Relaxed structures from a DFT study of Be on In's site at the P core of the 30° Shockley partial in InP (F-43m)

They can include metastable forms and reference structures, such as a clean host or a free molecule. Learned potentials proposed many of the starting structures, and made any amorphous part.

The defect in the dipole's cell (BeIn287P288, charge -1), relaxed in r2SCAN:
576
Lattice="22.3452 -20.4671 0.9988 21.172 20.4671 -0.9253 0 0 16.707" pbc="T T T"
P 13.007 9.784 -0.405
In 27.556 7.233 -0.256
P 27.534 9.792 -0.256
In 15.435 10.627 -0.275
In 29.931 10.681 -0.341
P 17.884 6.361 -0.227
P 25.149 6.379 -0.196
In 20.302 7.213 -0.192
P 20.283 9.772 -0.207
In 22.698 10.624 -0.202
P 15.469 13.19 -0.248
P 22.704 13.183 -0.161
In 17.894 14.041 -0.171
In 25.113 14.036 -0.197
In 25.216 3.822 -0.136
P 17.971 16.6 -0.075
P 25.152 16.592 -0.113
In 20.396 17.47 -0.054
In 15.76 0.354 0.039
In 22.93 0.412 0.023
In 27.99 -2.981 0.233
P 13.519 -0.787 0.153
Be 13.538 -3.051 0.301
P 30.529 -7.231 0.392
P 32.976 -3.742 0.368
In 11.217 -6.443 0.483
In 32.949 -6.322 0.484
P 11.5 -3.938 0.477
P 8.783 -7.241 0.62
In 6.378 -3.011 0.739
In 35.418 -2.927 0.85
P 6.395 -0.445 0.875
In 4.067 0.467 0.996
P 42.965 -0.438 1.103
In 40.571 0.428 1.17
P 4.411 3.004 1.248
P 35.621 -0.395 1.282
In 6.866 3.83 1.306
P 6.924 6.388 1.423
In 35.925 3.89 1.519
P 9.976 -0.641 1.637
P 35.967 6.441 1.558
In 9.367 7.194 1.617
P 11.906 2.862 1.707
P 33.52 3.127 1.688
In 31.147 7.297 1.701
P 31.134 9.842 1.73
In 11.796 10.669 1.664
In 14.296 3.806 1.84
P 14.243 6.369 1.762
P 28.764 6.39 1.826
In 16.666 7.218 1.849
P 16.654 9.779 1.823
In 26.319 10.631 1.837
In 28.824 3.829 1.886
P 21.523 6.374 1.902
In 23.935 7.223 1.891
P 23.909 9.781 1.882
In 19.075 10.629 1.88
P 19.096 13.189 1.92
P 26.318 13.187 1.874
In 21.512 14.044 1.936
P 31.262 -0.454 1.976
P 19.177 2.97 1.952
P 26.426 2.97 1.956
In 21.588 3.818 1.966
P 21.577 16.603 2.03
In 23.992 17.467 2
P 24.17 -0.442 2.108
In 12.298 0.322 2.083
In 19.324 0.417 2.13
In 26.57 0.414 2.07
P 14.567 -3.755 2.165
P 16.933 -0.433 2.181
P 19.529 -17.479 2.3
In 21.937 -16.616 2.252
P 22.004 -14.058 2.337
In 24.421 -13.209 2.343
In 21.984 -6.39 2.339
P 21.916 -3.836 2.262
In 16.992 -2.996 2.263
In 24.329 -2.994 2.27
In 33.507 0.66 2.332
In 17.196 -13.181 2.399
P 17.195 -10.628 2.426
P 24.442 -10.65 2.373
In 19.603 -9.785 2.377
In 26.864 -9.807 2.418
P 19.575 -7.232 2.358
P 26.853 -7.247 2.385
In 14.727 -6.297 2.409
P 29.229 -3.84 2.356
In 10.058 -3.128 2.411
In 31.65 -2.951 2.393
In 29.276 -6.397 2.46
P 31.729 -10.693 2.562
In 12.376 -9.792 2.561
P 12.359 -7.249 2.6
P 34.164 -7.221 2.6
In 7.549 -6.425 2.709
In 36.599 -6.4 2.828
P 7.623 -3.878 2.76
In 7.841 0.421 2.8
P 36.661 -3.84 2.921
In 39.11 -3.007 3.019
P 2.978 -0.439 3.104
P 39.372 -0.457 3.24
In 0.591 0.437 3.164
In 36.98 0.377 3.353
P 8.141 2.925 3.377
P 37.098 2.962 3.572
In 10.611 3.689 3.731
P 10.591 6.285 3.723
In 34.772 7.28 3.663
In 32.379 3.989 3.804
P 32.344 6.518 3.793
In 13.002 7.203 3.832
P 13.007 9.78 3.772
In 29.928 10.665 3.83
In 27.555 7.238 3.916
P 27.527 9.794 3.918
In 15.432 10.633 3.901
P 15.458 13.198 3.929
P 15.524 2.965 3.97
P 30.034 2.969 3.962
In 17.948 3.812 4.026
In 25.212 3.821 4.036
P 17.888 6.372 3.951
P 25.15 6.378 3.977
In 20.306 7.22 3.986
P 20.29 9.78 3.969
In 22.705 10.634 3.974
P 22.723 13.195 4.013
In 17.884 14.041 4.01
In 25.136 14.054 3.976
In 30.12 0.389 4.104
P 22.81 2.968 4.061
P 17.95 16.599 4.114
P 25.218 16.616 4.055
In 20.373 17.465 4.127
P 27.73 -0.452 4.196
P 20.571 -0.438 4.204
In 15.654 0.414 4.232
In 22.963 0.414 4.186
P 23.132 -17.472 4.339
In 25.555 -16.612 4.343
P 18.268 -3.831 4.347
In 20.676 -2.992 4.332
In 18.316 -16.622 4.398
P 25.629 -14.054 4.436
In 20.793 -13.204 4.431
P 23.201 -7.24 4.436
In 18.356 -6.382 4.443
P 25.556 -3.846 4.378
In 13.502 -3.008 4.371
In 27.976 -2.995 4.419
P 13.223 -0.451 4.36
P 18.385 -14.058 4.475
In 28.056 -13.21 4.502
P 20.807 -10.645 4.464
P 28.091 -10.647 4.518
In 15.987 -9.761 4.512
In 23.222 -9.798 4.458
P 15.946 -7.207 4.483
In 25.621 -6.402 4.463
P 32.99 -3.73 4.543
P 13.597 -10.645 4.616
In 30.521 -9.801 4.63
P 30.533 -7.226 4.568
In 11.123 -6.349 4.663
In 32.953 -6.314 4.659
P 11.076 -3.764 4.674
P 8.738 -7.252 4.794
In 6.473 -3.004 4.887
In 35.458 -2.97 5.022
P 6.746 -0.44 4.994
In 4.304 0.425 5.136
In 33.594 0.653 5.131
P 42.884 -0.441 5.293
In 40.495 0.432 5.374
P 4.451 2.982 5.413
P 35.841 -0.471 5.486
In 6.893 3.813 5.462
P 6.936 6.377 5.585
In 35.951 3.9 5.678
P 35.974 6.449 5.74
In 9.373 7.192 5.781
In 11.797 10.67 5.839
P 11.845 2.876 5.927
P 33.564 3.105 5.862
P 14.231 6.357 5.946
In 31.139 7.3 5.9
P 31.127 9.842 5.912
In 14.275 3.789 6.032
In 28.811 3.831 6.029
P 28.756 6.391 5.999
In 16.657 7.214 6.025
P 16.651 9.777 5.997
In 26.313 10.622 6.015
P 19.188 2.974 6.127
P 26.414 2.968 6.129
In 21.598 3.819 6.143
P 21.526 6.375 6.078
In 23.938 7.22 6.066
P 23.905 9.777 6.059
In 19.074 10.626 6.055
P 19.1 13.186 6.092
P 26.304 13.177 6.058
In 21.516 14.045 6.106
P 31.468 -0.382 6.18
P 21.587 16.605 6.192
In 24.003 17.477 6.153
P 16.964 -0.439 6.282
P 24.141 -0.447 6.3
In 19.355 0.421 6.268
In 26.531 0.413 6.269
In 21.923 -16.612 6.432
P 21.899 -3.835 6.439
In 17.086 -2.995 6.447
In 24.316 -2.998 6.447
P 19.511 -17.475 6.478
P 21.998 -14.054 6.516
In 24.413 -13.197 6.521
P 19.567 -7.228 6.538
In 21.979 -6.389 6.519
P 14.691 -3.846 6.5
P 29.254 -3.817 6.53
In 17.2 -13.17 6.572
P 17.189 -10.614 6.602
P 24.442 -10.639 6.55
In 19.6 -9.783 6.555
In 26.866 -9.797 6.598
P 26.862 -7.236 6.563
In 14.757 -6.397 6.595
In 29.288 -6.381 6.636
In 31.678 -2.907 6.569
In 12.116 0.385 6.553
P 31.732 -10.696 6.734
In 12.375 -9.817 6.7
P 12.36 -7.273 6.695
P 34.162 -7.221 6.776
In 7.535 -6.449 6.903
In 9.947 -3.105 6.901
In 36.597 -6.403 7.018
P 7.542 -3.902 6.994
P 36.651 -3.845 7.128
In 39.091 -2.993 7.209
P 3.011 -0.426 7.189
In 7.692 0.441 7.229
In 0.615 0.437 7.279
P 39.314 -0.44 7.463
In 36.922 0.455 7.607
P 8.096 2.963 7.581
P 9.941 -0.633 7.741
P 37.098 3.011 7.762
In 34.759 7.287 7.841
In 10.57 3.733 7.946
P 10.579 6.316 7.908
P 13.008 9.788 7.949
In 32.363 3.905 7.953
P 32.35 6.459 7.961
In 12.999 7.213 8.012
In 29.91 10.645 8.013
P 15.554 2.973 8.145
P 29.997 2.999 8.127
P 17.894 6.387 8.127
In 27.549 7.219 8.097
P 20.286 9.782 8.147
P 27.514 9.775 8.097
In 15.437 10.63 8.079
P 15.47 13.192 8.105
In 30.172 0.451 8.209
P 22.809 2.966 8.244
In 17.966 3.833 8.198
In 25.215 3.816 8.217
P 25.142 6.372 8.157
In 20.313 7.225 8.161
In 22.701 10.629 8.151
P 22.704 13.186 8.192
In 17.896 14.043 8.183
In 25.112 14.036 8.156
P 25.142 16.592 8.24
P 27.777 -0.437 8.342
P 17.975 16.601 8.278
In 20.402 17.47 8.3
P 20.529 -0.433 8.394
In 15.859 0.436 8.39
In 22.932 0.411 8.376
P 23.141 -17.473 8.503
In 25.566 -16.615 8.5
In 20.685 -2.987 8.525
P 13.523 -0.485 8.496
In 18.326 -16.606 8.584
P 25.633 -14.057 8.6
In 20.794 -13.197 8.611
P 20.809 -10.639 8.641
In 23.223 -9.793 8.637
P 23.204 -7.235 8.613
In 18.352 -6.384 8.63
In 25.624 -6.393 8.638
P 18.278 -3.828 8.562
P 25.56 -3.837 8.552
In 13.558 -3.042 8.649
In 27.984 -2.982 8.587
P 18.384 -14.044 8.654
In 28.064 -13.224 8.669
P 28.092 -10.658 8.692
In 15.979 -9.78 8.706
P 15.943 -7.225 8.7
P 30.53 -7.233 8.745
P 32.976 -3.742 8.722
P 13.571 -10.625 8.8
In 30.521 -9.809 8.804
In 11.182 -6.568 8.837
In 32.95 -6.323 8.837
P 11.232 -4.053 8.843
P 8.74 -7.282 8.974
In 6.362 -3.007 9.091
In 35.418 -2.927 9.203
P 6.401 -0.443 9.227
In 4.068 0.468 9.349
P 42.966 -0.437 9.456
In 40.572 0.429 9.523
P 35.621 -0.395 9.635
P 4.412 3.004 9.601
In 6.868 3.829 9.663
P 6.925 6.387 9.777
In 35.924 3.892 9.873
P 35.966 6.443 9.914
P 9.983 -0.643 9.984
P 33.52 3.127 10.042
In 9.367 7.194 9.976
In 11.797 10.669 10.02
P 11.896 2.909 10.078
P 14.245 6.379 10.119
In 31.145 7.29 10.057
P 31.13 9.834 10.085
In 14.304 3.818 10.203
In 28.823 3.825 10.24
P 28.761 6.385 10.181
In 16.669 7.225 10.206
In 23.936 7.222 10.247
P 16.656 9.785 10.178
P 23.906 9.779 10.237
In 19.077 10.632 10.235
In 26.315 10.628 10.194
P 26.311 13.184 10.23
P 31.262 -0.454 10.329
P 19.18 2.974 10.308
P 26.424 2.967 10.31
In 21.592 3.819 10.322
P 21.524 6.375 10.257
P 19.097 13.191 10.275
In 21.514 14.046 10.292
In 26.568 0.412 10.424
P 21.581 16.604 10.386
In 23.998 17.467 10.362
P 16.942 -0.43 10.542
P 24.167 -0.443 10.464
In 12.255 0.394 10.51
In 19.338 0.422 10.489
In 21.937 -16.616 10.604
P 21.903 -3.833 10.628
In 24.321 -2.995 10.627
P 19.529 -17.477 10.651
P 22.004 -14.057 10.689
In 24.42 -13.209 10.695
P 24.441 -10.649 10.725
In 19.599 -9.783 10.733
P 19.569 -7.229 10.719
P 26.852 -7.247 10.737
In 21.981 -6.388 10.696
P 29.227 -3.84 10.707
In 17.086 -2.987 10.666
In 31.649 -2.952 10.745
In 33.507 0.66 10.686
In 17.193 -13.173 10.756
P 17.187 -10.617 10.792
In 26.863 -9.807 10.77
In 14.751 -6.388 10.812
In 29.276 -6.398 10.812
P 14.69 -3.835 10.801
In 9.983 -3.107 10.835
P 31.73 -10.693 10.917
In 12.375 -9.812 10.922
P 12.356 -7.265 10.964
P 34.165 -7.22 10.954
In 7.541 -6.434 11.073
P 7.573 -3.883 11.13
In 36.6 -6.4 11.182
In 7.836 0.424 11.159
P 36.663 -3.839 11.274
In 39.112 -3.007 11.372
P 2.98 -0.438 11.457
In 0.592 0.436 11.517
P 39.372 -0.457 11.592
In 36.98 0.377 11.706
P 8.144 2.926 11.735
P 37.098 2.962 11.925
In 34.773 7.279 12.021
In 10.611 3.698 12.121
P 10.589 6.291 12.088
P 32.344 6.518 12.15
P 13.007 9.781 12.128
In 32.379 3.989 12.159
In 13.002 7.204 12.192
In 29.928 10.664 12.186
P 15.524 2.963 12.328
P 30.034 2.969 12.317
P 17.887 6.371 12.306
P 25.15 6.378 12.332
In 20.306 7.22 12.341
In 27.555 7.237 12.271
P 20.29 9.78 12.324
P 27.526 9.793 12.273
In 15.432 10.633 12.257
In 22.705 10.634 12.33
P 15.458 13.198 12.284
In 25.136 14.054 12.336
P 22.809 2.967 12.418
In 17.947 3.811 12.382
In 25.212 3.82 12.391
P 22.724 13.195 12.369
In 17.884 14.041 12.365
P 25.22 16.616 12.422
P 27.73 -0.452 12.55
In 22.963 0.414 12.544
In 30.121 0.389 12.458
P 17.951 16.6 12.468
In 20.374 17.464 12.482
P 20.57 -0.439 12.566
In 15.654 0.412 12.599
P 23.133 -17.472 12.691
In 18.316 -16.622 12.75
In 25.555 -16.612 12.696
P 25.556 -3.846 12.731
In 20.677 -2.992 12.715
P 13.224 -0.453 12.733
P 18.385 -14.058 12.827
P 25.629 -14.054 12.788
In 20.793 -13.204 12.784
P 20.807 -10.645 12.817
In 23.222 -9.798 12.811
P 23.202 -7.241 12.79
In 18.356 -6.381 12.811
In 25.621 -6.402 12.815
P 18.268 -3.83 12.773
In 27.977 -2.995 12.771
In 28.056 -13.21 12.856
P 28.091 -10.647 12.871
In 15.987 -9.759 12.896
P 15.947 -7.205 12.909
P 30.533 -7.225 12.921
P 32.99 -3.73 12.895
In 13.502 -3.006 12.94
P 13.598 -10.646 12.981
In 30.52 -9.8 12.984
In 11.121 -6.351 13.032
In 32.953 -6.314 13.012
P 11.066 -3.764 13.046
P 8.737 -7.253 13.152
In 6.476 -3.003 13.279
In 35.458 -2.97 13.374
P 6.744 -0.438 13.353
In 4.302 0.426 13.492
In 33.595 0.653 13.484
P 42.885 -0.442 13.646
In 40.495 0.431 13.726
P 35.842 -0.471 13.839
P 4.449 2.982 13.767
In 6.891 3.813 13.819
P 6.935 6.377 13.938
In 35.952 3.899 14.032
P 35.976 6.447 14.096
In 9.37 7.196 14.143
P 33.565 3.104 14.216
In 11.796 10.671 14.194
P 11.855 2.826 14.296
P 14.229 6.345 14.301
In 31.14 7.307 14.256
P 31.131 9.849 14.267
In 14.265 3.774 14.395
In 28.812 3.834 14.384
P 21.525 6.373 14.433
P 28.758 6.394 14.354
In 16.654 7.206 14.382
In 23.937 7.22 14.421
P 16.65 9.771 14.352
P 23.908 9.777 14.414
In 19.072 10.623 14.41
In 26.318 10.625 14.372
P 19.099 13.183 14.446
P 26.312 13.18 14.415
P 31.469 -0.382 14.533
P 19.182 2.967 14.482
P 26.416 2.97 14.483
In 21.592 3.816 14.499
In 21.515 14.044 14.462
P 21.586 16.603 14.549
In 24 17.476 14.514
P 16.952 -0.446 14.645
In 19.338 0.413 14.628
In 26.533 0.415 14.624
P 24.143 -0.446 14.655
P 19.512 -17.476 14.829
In 21.923 -16.613 14.784
P 21.913 -3.838 14.805
In 24.325 -2.997 14.805
P 21.998 -14.055 14.867
In 17.203 -13.177 14.929
In 24.413 -13.198 14.874
P 24.444 -10.64 14.902
In 19.604 -9.784 14.912
P 19.572 -7.231 14.898
P 26.863 -7.236 14.915
In 21.982 -6.392 14.875
P 29.256 -3.816 14.882
In 16.989 -3.006 14.851
In 31.68 -2.907 14.922
P 17.196 -10.625 14.967
In 26.867 -9.797 14.951
In 29.289 -6.38 14.989
In 14.732 -6.302 14.997
In 12.166 0.323 14.985
P 31.73 -10.693 15.09
In 12.375 -9.799 15.061
P 12.361 -7.259 15.06
P 34.162 -7.22 15.13
P 14.572 -3.758 15.139
In 7.543 -6.44 15.266
In 10.019 -3.117 15.325
In 36.596 -6.403 15.372
P 7.59 -3.896 15.366
P 36.65 -3.845 15.482
P 3.009 -0.426 15.544
In 39.09 -2.993 15.562
In 0.614 0.437 15.633
In 7.69 0.443 15.588
P 39.315 -0.441 15.817
P 8.097 2.965 15.935
In 36.922 0.453 15.961
P 9.931 -0.625 16.106
P 37.099 3.009 16.116
In 34.759 7.291 16.195
In 10.58 3.717 16.297
In 32.364 3.907 16.306
P 10.579 6.305 16.261
P 32.352 6.461 16.315
In 12.997 7.208 16.364
P 15.528 2.915 16.499
P 29.998 3.001 16.481
In 30.173 0.452 16.562
P 22.81 2.968 16.597
In 17.937 3.798 16.552
P 20.529 -0.433 16.748
P 27.78 -0.436 16.695
P 23.14 -17.473 16.856
In 18.328 -16.613 16.937
In 25.564 -16.615 16.854
P 18.278 -3.827 16.916
P 25.57 -3.837 16.906
In 20.678 -2.987 16.877
P 18.389 -14.052 17.008
P 25.632 -14.056 16.954
In 20.797 -13.201 16.965
In 28.063 -13.224 17.022
P 28.091 -10.657 17.045
P 20.814 -10.643 16.995
In 23.227 -9.795 16.99
P 23.21 -7.238 16.966
In 18.346 -6.379 16.983
In 25.628 -6.394 16.991
In 15.978 -9.771 17.059
P 15.942 -7.224 17.054
P 13.573 -10.623 17.153
In 30.519 -9.806 17.159
